Relaxed structures: Pmc21 AlGaN2(010) [wurtzite (10-10)] on Pna21 ZnCl2(110)

4 cells of AlGaN2(010) on 1 of ZnCl2(110), with [100] along [001]; the film is strained by −3.1% and −3.6% in the plane and +2.3% along its normal. The learned potential PET-MAD placed the film on the substrate, for up to three pairs of terminations. DFT then relaxed up to 6 Å on each side of the interface, with the rest of the substrate held and the rest of the film rigid, and the same atoms of each slab alone.

The interface (32 Al, 32 Cl, 32 Ga, 64 N and 16 Zn atoms), relaxed in r2SCAN+rVV10:
176
Lattice="6.0558 0 0 0 9.8617 0 0 0 56" pbc="T T F"
Cl 3.928 3.799 7.434
Cl 3.742 0.134 8.477
Zn 3.122 2.383 8.811
Cl 0.829 2.093 8.956
Cl 3.692 6.469 9.672
Cl 0.687 8.465 10.014
Zn 2.982 8.633 10.052
Zn 5.776 6.497 10.368
Zn 6.029 2.758 10.902
Cl 3.794 2.836 11.009
Cl 0.828 4.902 11.355
Cl 3.76 9.195 12.13
Cl 0.785 1.494 12.626
Cl 3.781 5.75 13.39
Cl 0.743 7.794 13.842
Zn 3.016 7.853 13.793
Zn 6.044 2.226 14.617
Cl 3.771 2.264 14.551
Zn 3.016 4.357 15.006
Cl 0.743 4.319 15.072
Cl 3.771 8.65 15.781
Zn 6.044 8.591 15.83
Cl 0.754 0.832 16.233
Cl 3.781 5.104 17.012
Cl 0.754 7.229 17.472
Cl 3.781 1.639 18.252
Cl 0.743 3.683 18.704
Zn 3.016 3.742 18.655
Cl 3.771 8.015 19.413
Zn 6.044 7.976 19.479
Cl 0.743 0.207 19.934
Zn 3.016 0.246 19.868
Cl 3.771 4.539 20.643
Zn 6.044 4.48 20.692
Cl 0.754 6.583 21.095
Cl 3.718 1.16 21.815
Cl 0.781 3.195 22.409
Cl 3.856 7.646 22.846
Zn 3.337 9.712 23.652
Cl 1.144 9.465 24.303
Zn 0.166 4.115 24.381
Cl 3.96 4.228 24.389
Zn 3.194 6.323 24.571
Cl 0.958 6.174 24.826
Cl 4.286 1.113 25.254
Cl 1.098 2.747 26.016
Zn 0.238 0.461 26.224
Cl 4.172 7.625 26.156
N 0.32 0.091 28.109
N 3.344 0.197 28.221
N 3.355 5.077 28.22
N 0.322 5.196 28.234
Ga 0.356 3.387 28.313
Ga 3.379 8.236 28.286
Ga 3.358 3.291 28.417
Ga 0.315 8.105 28.431
Al 1.851 0.699 29.069
Al 4.846 0.697 29.065
N 4.924 2.549 29.146
Al 1.856 5.635 29.074
Al 4.852 5.638 29.087
N 1.814 2.549 29.194
N 1.886 7.495 29.182
N 4.838 7.495 29.251
N 1.826 0.104 30.883
N 4.888 0.118 30.885
N 1.848 5.046 30.907
N 4.871 5.032 30.91
Al 1.842 3.194 30.982
Al 4.887 3.184 30.969
Al 1.856 8.115 30.985
Al 4.869 8.127 31.009
Ga 0.333 0.711 31.902
Ga 3.355 0.706 31.882
N 0.335 2.632 31.894
N 3.364 2.629 31.878
Ga 0.33 5.636 31.894
Ga 3.362 5.633 31.899
N 0.338 7.566 31.892
N 3.359 7.565 31.903
Ga 0.333 3.18 33.741
Ga 3.361 3.18 33.741
Ga 0.333 8.111 33.741
Ga 3.361 8.111 33.741
N 0.333 0.175 33.759
N 3.361 0.175 33.759
N 0.333 5.106 33.759
N 3.361 5.106 33.759
Al 1.847 0.725 34.689
Al 4.875 0.725 34.689
N 1.846 2.586 34.746
N 4.874 2.586 34.746
Al 1.847 5.656 34.689
Al 4.875 5.656 34.689
N 1.846 7.517 34.746
N 4.874 7.517 34.746
N 1.847 0.119 36.459
N 4.875 0.119 36.459
Al 1.846 3.189 36.516
Al 4.874 3.189 36.516
N 1.847 5.05 36.459
N 4.875 5.05 36.459
Al 1.846 8.12 36.516
Al 4.874 8.12 36.516
N 0.332 2.639 37.446
N 3.36 2.639 37.446
N 0.332 7.57 37.446
N 3.36 7.57 37.446
Ga 0.333 0.714 37.463
Ga 3.361 0.714 37.463
Ga 0.333 5.645 37.463
Ga 3.361 5.645 37.463
N 0.333 0.175 39.321
N 3.361 0.175 39.321
Ga 0.333 3.18 39.303
Ga 3.361 3.18 39.303
N 0.333 5.106 39.321
N 3.361 5.106 39.321
Ga 0.333 8.111 39.303
Ga 3.361 8.111 39.303
Al 1.847 0.725 40.25
Al 4.875 0.725 40.25
N 1.846 2.586 40.307
N 4.874 2.586 40.307
Al 1.847 5.656 40.25
Al 4.875 5.656 40.25
N 1.846 7.517 40.307
N 4.874 7.517 40.307
N 1.847 0.119 42.02
N 4.875 0.119 42.02
N 1.847 5.05 42.02
N 4.875 5.05 42.02
Al 1.846 3.189 42.078
Al 4.874 3.189 42.078
Al 1.846 8.12 42.078
Al 4.874 8.12 42.078
Ga 0.333 0.714 43.025
Ga 3.361 0.714 43.025
N 0.332 2.639 43.007
N 3.36 2.639 43.007
Ga 0.333 5.645 43.025
Ga 3.361 5.645 43.025
N 0.332 7.57 43.007
N 3.36 7.57 43.007
N 0.33 0.167 44.873
N 3.358 0.167 44.873
Ga 0.332 3.167 44.873
Ga 3.359 3.167 44.873
N 0.33 5.098 44.873
N 3.358 5.098 44.873
Ga 0.332 8.098 44.873
Ga 3.359 8.098 44.873
Al 1.845 0.733 45.764
Al 4.873 0.733 45.764
Al 1.845 5.664 45.764
Al 4.873 5.664 45.764
N 1.845 2.582 45.876
N 4.873 2.582 45.876
N 1.845 7.513 45.876
N 4.873 7.513 45.876
N 1.844 0.102 47.568
N 4.872 0.102 47.568
N 1.844 5.033 47.568
N 4.872 5.033 47.568
Al 1.846 3.185 47.712
Al 4.874 3.185 47.712
Al 1.846 8.116 47.712
Al 4.874 8.116 47.712
Ga 0.329 0.891 48.323
Ga 3.357 0.891 48.323
Ga 0.329 5.822 48.323
Ga 3.357 5.822 48.323
N 0.331 2.67 48.57
N 3.359 2.67 48.57
N 0.331 7.601 48.57
N 3.359 7.601 48.57

The slab of Pna21 ZnCl2(110) alone (32 Cl and 16 Zn atoms), relaxed in r2SCAN+rVV10:
48
Lattice="6.0558 0 0 0 9.8617 0 0 0 32" pbc="T T F"
Cl 3.928 3.799 6.542
Cl 3.742 0.134 7.585
Zn 3.122 2.383 7.919
Cl 0.829 2.093 8.064
Cl 3.692 6.469 8.78
Cl 0.687 8.465 9.122
Zn 2.982 8.633 9.16
Zn 5.776 6.497 9.476
Zn 6.029 2.758 10.009
Cl 3.794 2.836 10.117
Cl 0.828 4.902 10.463
Cl 3.76 9.195 11.238
Cl 0.785 1.494 11.734
Cl 3.781 5.75 12.497
Cl 0.743 7.794 12.95
Zn 3.016 7.853 12.901
Zn 6.044 2.226 13.725
Cl 3.771 2.264 13.659
Zn 3.016 4.357 14.114
Cl 0.743 4.319 14.18
Cl 3.771 8.65 14.889
Zn 6.044 8.591 14.938
Cl 0.754 0.832 15.341
Cl 3.781 5.104 16.12
Cl 0.754 7.229 16.58
Cl 3.781 1.639 17.36
Cl 0.743 3.683 17.812
Zn 3.016 3.742 17.763
Cl 3.771 8.015 18.521
Zn 6.044 7.976 18.587
Cl 0.743 0.207 19.042
Zn 3.016 0.246 18.976
Cl 3.771 4.539 19.751
Zn 6.044 4.48 19.8
Cl 0.754 6.583 20.203
Cl 3.639 1.179 20.91
Cl 0.882 3.292 21.585
Cl 3.412 7.706 22.107
Cl 0.331 9.466 22.522
Zn 2.56 9.784 22.474
Cl 4.293 4.518 23.558
Zn 0.443 3.956 23.737
Zn 3.559 6.597 24.081
Cl 3.233 1.009 24.326
Zn 5.351 0.211 24.445
Cl 1.427 5.816 24.671
Cl 0.322 2.145 25.217
Cl 4.766 8.004 25.458

The strained slab of Pmc21 AlGaN2(010) [wurtzite (10-10)] alone (32 Al, 32 Ga and 64 N atoms), relaxed in r2SCAN+rVV10:
128
Lattice="6.0558 0 0 0 9.8617 0 0 0 33.6" pbc="T T F"
N 0.218 0.074 6.61
N 3.246 0.074 6.61
N 0.218 5.005 6.61
N 3.246 5.005 6.61
Ga 0.218 3.224 6.842
Ga 3.246 3.224 6.842
Ga 0.218 8.155 6.842
Ga 3.246 8.155 6.842
Al 1.732 0.594 7.464
Al 4.76 0.594 7.464
Al 1.732 5.524 7.464
Al 4.76 5.524 7.464
N 1.732 2.442 7.611
N 4.76 2.442 7.611
N 1.732 7.373 7.611
N 4.76 7.373 7.611
N 1.732 0 9.309
N 4.76 0 9.309
N 1.732 4.931 9.309
N 4.76 4.931 9.309
Al 1.732 3.081 9.411
Al 4.759 3.081 9.411
Al 1.732 8.012 9.411
Al 4.759 8.012 9.411
Ga 0.218 0.592 10.306
Ga 3.246 0.592 10.306
N 0.218 2.52 10.309
N 3.246 2.52 10.309
Ga 0.218 5.523 10.306
Ga 3.246 5.523 10.306
N 0.218 7.451 10.309
N 3.246 7.451 10.309
N 0.218 0.063 12.175
N 3.246 0.063 12.175
Ga 0.218 3.068 12.156
Ga 3.246 3.068 12.156
N 0.218 4.994 12.175
N 3.246 4.994 12.175
Ga 0.218 7.999 12.156
Ga 3.246 7.999 12.156
Al 1.732 0.613 13.104
Al 4.76 0.613 13.104
Al 1.732 5.544 13.104
Al 4.76 5.544 13.104
N 1.731 2.474 13.161
N 4.759 2.474 13.161
N 1.731 7.405 13.161
N 4.759 7.405 13.161
N 1.732 0.007 14.874
N 4.76 0.007 14.874
Al 1.731 3.078 14.931
Al 4.759 3.078 14.931
N 1.732 4.938 14.874
N 4.76 4.938 14.874
Al 1.731 8.009 14.931
Al 4.759 8.009 14.931
Ga 0.218 0.602 15.879
Ga 3.246 0.602 15.879
N 0.217 2.528 15.861
N 3.245 2.528 15.861
Ga 0.218 5.533 15.879
Ga 3.246 5.533 15.879
N 0.217 7.459 15.861
N 3.245 7.459 15.861
N 0.218 0.063 17.736
N 3.246 0.063 17.736
Ga 0.218 3.068 17.718
Ga 3.246 3.068 17.718
N 0.218 4.994 17.736
N 3.246 4.994 17.736
Ga 0.218 7.999 17.718
Ga 3.246 7.999 17.718
Al 1.732 0.613 18.666
Al 4.76 0.613 18.666
N 1.731 2.474 18.723
N 4.759 2.474 18.723
Al 1.732 5.544 18.666
Al 4.76 5.544 18.666
N 1.731 7.405 18.723
N 4.759 7.405 18.723
N 1.732 0.007 20.436
N 4.76 0.007 20.436
N 1.732 4.938 20.436
N 4.76 4.938 20.436
Al 1.731 3.078 20.493
Al 4.759 3.078 20.493
Al 1.731 8.009 20.493
Al 4.759 8.009 20.493
Ga 0.218 0.602 21.441
Ga 3.246 0.602 21.441
N 0.217 2.528 21.423
N 3.245 2.528 21.423
Ga 0.218 5.533 21.441
Ga 3.246 5.533 21.441
N 0.217 7.459 21.423
N 3.245 7.459 21.423
N 0.215 0.056 23.288
N 3.243 0.056 23.288
Ga 0.216 3.056 23.288
Ga 3.244 3.056 23.288
N 0.215 4.987 23.288
N 3.243 4.987 23.288
Ga 0.216 7.987 23.288
Ga 3.244 7.987 23.288
Al 1.73 0.621 24.179
Al 4.758 0.621 24.179
Al 1.73 5.552 24.179
Al 4.758 5.552 24.179
N 1.73 2.471 24.291
N 4.758 2.471 24.291
N 1.73 7.402 24.291
N 4.758 7.402 24.291
N 1.729 4.921 25.984
N 4.757 4.921 25.984
N 1.729 9.852 25.984
N 4.757 9.852 25.984
Al 1.731 3.073 26.127
Al 4.759 3.073 26.127
Al 1.731 8.004 26.127
Al 4.759 8.004 26.127
Ga 0.214 0.779 26.738
Ga 3.242 0.779 26.738
Ga 0.214 5.71 26.738
Ga 3.242 5.71 26.738
N 0.216 2.559 26.986
N 3.244 2.559 26.986
N 0.216 7.49 26.986
N 3.244 7.49 26.986

The interface (32 Al, 32 Cl, 32 Ga, 64 N and 16 Zn atoms), relaxed in r2SCAN+rVV10:
176
Lattice="6.0558 0 0 0 9.8617 0 0 0 56" pbc="T T F"
Cl 0.958 5.271 7.529
Cl 3.789 9.799 8.444
Cl 0.655 1.963 8.959
Zn 0.223 6.138 9.34
Zn 2.788 1.631 9.395
Cl 3.953 6.219 9.425
Zn 3.128 8.181 10.012
Cl 0.863 8.257 10.012
Zn 6.024 2.904 10.938
Cl 3.725 2.979 10.854
Cl 0.714 4.959 11.315
Cl 3.776 9.14 11.994
Cl 0.689 1.441 12.519
Cl 3.781 5.75 13.311
Zn 3.016 7.853 13.714
Cl 0.743 7.794 13.763
Zn 6.044 2.226 14.538
Cl 3.771 2.264 14.472
Zn 3.016 4.357 14.927
Cl 0.743 4.319 14.993
Cl 3.771 8.65 15.702
Zn 6.044 8.591 15.751
Cl 0.754 0.832 16.154
Cl 3.781 5.104 16.933
Cl 0.754 7.229 17.394
Cl 3.781 1.639 18.173
Cl 0.743 3.683 18.625
Zn 3.016 3.742 18.576
Cl 3.771 8.015 19.334
Zn 6.044 7.976 19.4
Zn 3.016 0.246 19.789
Cl 0.743 0.207 19.855
Cl 3.771 4.539 20.564
Zn 6.044 4.48 20.613
Cl 0.754 6.583 21.016
Cl 3.702 1.129 21.754
Cl 0.769 3.181 22.324
Cl 3.803 7.602 22.761
Zn 3.253 9.661 23.564
Cl 1.056 9.402 24.194
Zn 0.118 4.055 24.307
Cl 3.913 4.16 24.288
Zn 3.145 6.255 24.469
Cl 0.915 6.109 24.767
Cl 4.19 1.039 25.19
Cl 1.02 2.654 25.925
Zn 0.147 0.365 26.131
Cl 4.12 7.537 26.072
N 0.207 9.847 28.015
N 3.227 0.088 28.128
N 3.239 4.971 28.125
N 0.204 5.087 28.139
Ga 0.241 3.279 28.223
Ga 3.265 8.128 28.195
Ga 3.241 3.184 28.323
Ga 0.198 7.997 28.333
Al 1.736 0.59 28.979
Al 4.731 0.588 28.969
Al 1.739 5.527 28.979
Al 4.736 5.529 28.994
N 1.699 2.44 29.102
N 4.807 2.44 29.05
N 1.769 7.387 29.085
N 4.724 7.387 29.16
N 4.772 0.01 30.79
N 1.731 4.939 30.812
N 4.754 4.923 30.816
N 1.709 9.856 30.791
Al 1.726 3.087 30.889
Al 4.77 3.075 30.875
Al 1.739 8.006 30.89
Al 4.753 8.019 30.916
Ga 0.216 0.603 31.809
Ga 3.239 0.597 31.788
N 0.218 2.524 31.8
N 3.248 2.52 31.785
Ga 0.213 5.527 31.8
Ga 3.245 5.524 31.805
N 0.221 7.458 31.799
N 3.242 7.457 31.809
Ga 0.216 3.072 33.647
Ga 3.244 3.072 33.647
Ga 0.216 8.002 33.647
Ga 3.244 8.002 33.647
N 0.216 0.066 33.665
N 3.244 0.066 33.665
N 0.216 4.997 33.665
N 3.244 4.997 33.665
Al 1.73 0.617 34.595
Al 4.758 0.617 34.595
Al 1.73 5.548 34.595
Al 4.758 5.548 34.595
N 1.729 2.478 34.652
N 4.757 2.478 34.652
N 1.729 7.409 34.652
N 4.757 7.409 34.652
N 1.73 0.011 36.365
N 4.758 0.011 36.365
Al 1.729 3.081 36.422
Al 4.757 3.081 36.422
N 1.73 4.941 36.365
N 4.758 4.941 36.365
Al 1.729 8.012 36.422
Al 4.757 8.012 36.422
Ga 0.216 0.605 37.369
Ga 3.244 0.605 37.369
N 0.215 2.531 37.352
N 3.243 2.531 37.352
Ga 0.216 5.536 37.369
Ga 3.244 5.536 37.369
N 0.215 7.462 37.352
N 3.243 7.462 37.352
N 0.216 0.066 39.227
N 3.244 0.066 39.227
Ga 0.216 3.072 39.209
Ga 3.244 3.072 39.209
N 0.216 4.997 39.227
N 3.244 4.997 39.227
Ga 0.216 8.002 39.209
Ga 3.244 8.002 39.209
Al 1.73 0.617 40.157
Al 4.758 0.617 40.157
N 1.729 2.478 40.213
N 4.757 2.478 40.213
Al 1.73 5.548 40.157
Al 4.758 5.548 40.157
N 1.729 7.409 40.213
N 4.757 7.409 40.213
N 1.73 0.011 41.926
N 4.758 0.011 41.926
N 1.73 4.941 41.926
N 4.758 4.941 41.926
Al 1.729 3.081 41.984
Al 4.757 3.081 41.984
Al 1.729 8.012 41.984
Al 4.757 8.012 41.984
Ga 0.216 0.605 42.931
Ga 3.244 0.605 42.931
N 0.215 2.531 42.913
N 3.243 2.531 42.913
Ga 0.216 5.536 42.931
Ga 3.244 5.536 42.931
N 0.215 7.462 42.913
N 3.243 7.462 42.913
N 0.214 0.059 44.779
N 3.241 0.059 44.779
Ga 0.215 3.059 44.779
Ga 3.243 3.059 44.779
N 0.214 4.99 44.779
N 3.241 4.99 44.779
Ga 0.215 7.99 44.779
Ga 3.243 7.99 44.779
Al 1.728 0.625 45.67
Al 4.756 0.625 45.67
Al 1.728 5.555 45.67
Al 4.756 5.555 45.67
N 1.729 2.474 45.782
N 4.756 2.474 45.782
N 1.729 7.405 45.782
N 4.756 7.405 45.782
N 1.727 4.924 47.474
N 4.755 4.924 47.474
N 1.727 9.855 47.474
N 4.755 9.855 47.474
Al 1.729 3.076 47.618
Al 4.757 3.076 47.618
Al 1.729 8.007 47.618
Al 4.757 8.007 47.618
Ga 0.213 0.783 48.229
Ga 3.241 0.783 48.229
Ga 0.213 5.714 48.229
Ga 3.241 5.714 48.229
N 0.215 2.562 48.476
N 3.242 2.562 48.476
N 0.215 7.493 48.476
N 3.242 7.493 48.476
